Relaxed structures: Pm-3m KMgH3(110) on Cmcm Sr2Ta2O7(010)

1 cell of KMgH3(110) on 1 of Sr2Ta2O7(010), with [001] along [100]; the film is strained by +1.2% and −0.5% in the plane and +0.2% along its normal. The learned potential PET-MAD placed the film on the substrate, for up to three pairs of terminations. DFT then relaxed up to 6 Å on each side of the interface, with the rest of the substrate held and the rest of the film rigid, and the same atoms of each slab alone.

The interface (21 H, 7 K, 7 Mg, 28 O, 8 Sr and 8 Ta atoms), relaxed in r2SCAN+rVV10:
79
Lattice="3.9549 0 0 0 5.6893 0 0 0 60.48" pbc="T T F"
O 1.979 2.858 7.281
O 1.978 5.657 7.293
Sr 0 4.257 7.786
Ta 1.979 1.418 8.4
O 0 1.422 8.763
O 1.977 0.03 10.13
O 1.975 2.824 10.122
Sr 0.005 1.424 11.366
Ta 1.982 4.268 11.354
O 0 4.267 11.563
O 1.977 0 12.844
O 1.977 2.845 12.844
O 0 1.422 14.125
Ta 1.977 1.422 14.341
Sr 0 4.267 14.299
O 1.977 2.893 15.549
O 1.977 5.641 15.549
O 0 4.267 16.908
Ta 1.977 4.267 17.195
O 1.977 2.907 18.466
O 1.977 5.627 18.466
Sr 0 1.422 18.632
Sr 1.977 4.267 20.648
O 0 0.062 20.814
O 0 2.783 20.814
Ta 0 1.422 22.086
O 1.977 1.422 22.372
O 0 0.048 23.731
O 0 2.796 23.731
Ta 0 4.267 24.94
Sr 1.977 1.422 24.982
O 1.977 4.267 25.155
O 0 0 26.436
O 0 2.845 26.436
O 1.977 1.441 27.73
Ta 0 1.426 27.932
Sr 1.977 4.265 27.899
O 0 5.576 29.054
O 0 2.792 29.247
O 1.977 4.266 30.502
Ta 0 4.385 30.84
Sr 1.977 1.666 31.653
O 0 0.217 31.844
O 0 3.119 32.173
H 1.977 0.963 33.895
K 3.954 5.001 34.537
H 3.954 2.216 35.294
Mg 1.976 2.034 35.37
H 1.976 3.689 36.345
H 1.976 0.752 36.691
Mg 1.976 4.966 37.902
K 3.954 2.126 38.007
H 3.954 4.945 37.951
H 1.976 3.513 39.304
H 1.976 0.679 39.371
Mg 1.976 2.109 40.755
H 3.954 2.109 40.755
K 3.954 4.954 40.755
H 1.976 0.687 42.163
H 1.976 3.531 42.163
K 3.954 2.109 43.57
Mg 1.976 4.954 43.57
H 3.954 4.954 43.57
H 1.976 0.687 44.977
H 1.976 3.531 44.977
Mg 1.976 2.109 46.385
H 3.954 2.109 46.385
K 3.954 4.954 46.385
H 1.976 0.687 47.792
H 1.976 3.531 47.792
K 3.952 2.136 49.17
H 3.952 4.948 49.19
Mg 1.976 4.961 49.216
H 1.974 0.735 50.476
H 1.973 3.612 50.706
Mg 1.976 1.993 51.89
H 3.95 2.294 51.907
K 3.952 5.035 52.234
H 1.973 0.783 53.242

The strained slab of Pm-3m KMgH3(110) alone (21 H, 7 K and 7 Mg atoms), relaxed in r2SCAN+rVV10:
35
Lattice="3.9549 0 0 0 5.6893 0 0 0 33.6" pbc="T T F"
H 1.974 0.778 7.139
K 3.952 5.062 8.128
H 3.952 2.303 8.431
Mg 1.975 2.008 8.48
H 1.974 3.642 9.626
H 1.975 0.76 9.897
K 3.953 2.153 11.203
Mg 1.975 4.98 11.15
H 3.953 4.97 11.16
H 1.976 3.538 12.544
H 1.976 0.694 12.595
H 0 2.123 13.976
Mg 1.977 2.123 13.976
K 0 4.968 13.976
H 1.977 0.701 15.384
H 1.977 3.545 15.384
K 0 2.123 16.791
H 0 4.968 16.791
Mg 1.977 4.968 16.791
H 1.977 0.701 18.198
H 1.977 3.545 18.198
H 0 2.123 19.606
Mg 1.977 2.123 19.606
K 0 4.968 19.606
H 1.977 0.701 21.013
H 1.977 3.545 21.013
K 3.953 2.151 22.391
Mg 1.976 4.975 22.437
H 3.953 4.962 22.411
H 1.974 0.749 23.697
H 1.973 3.626 23.927
Mg 1.976 2.007 25.111
H 3.951 2.308 25.129
K 3.952 5.049 25.456
H 1.973 0.797 26.464
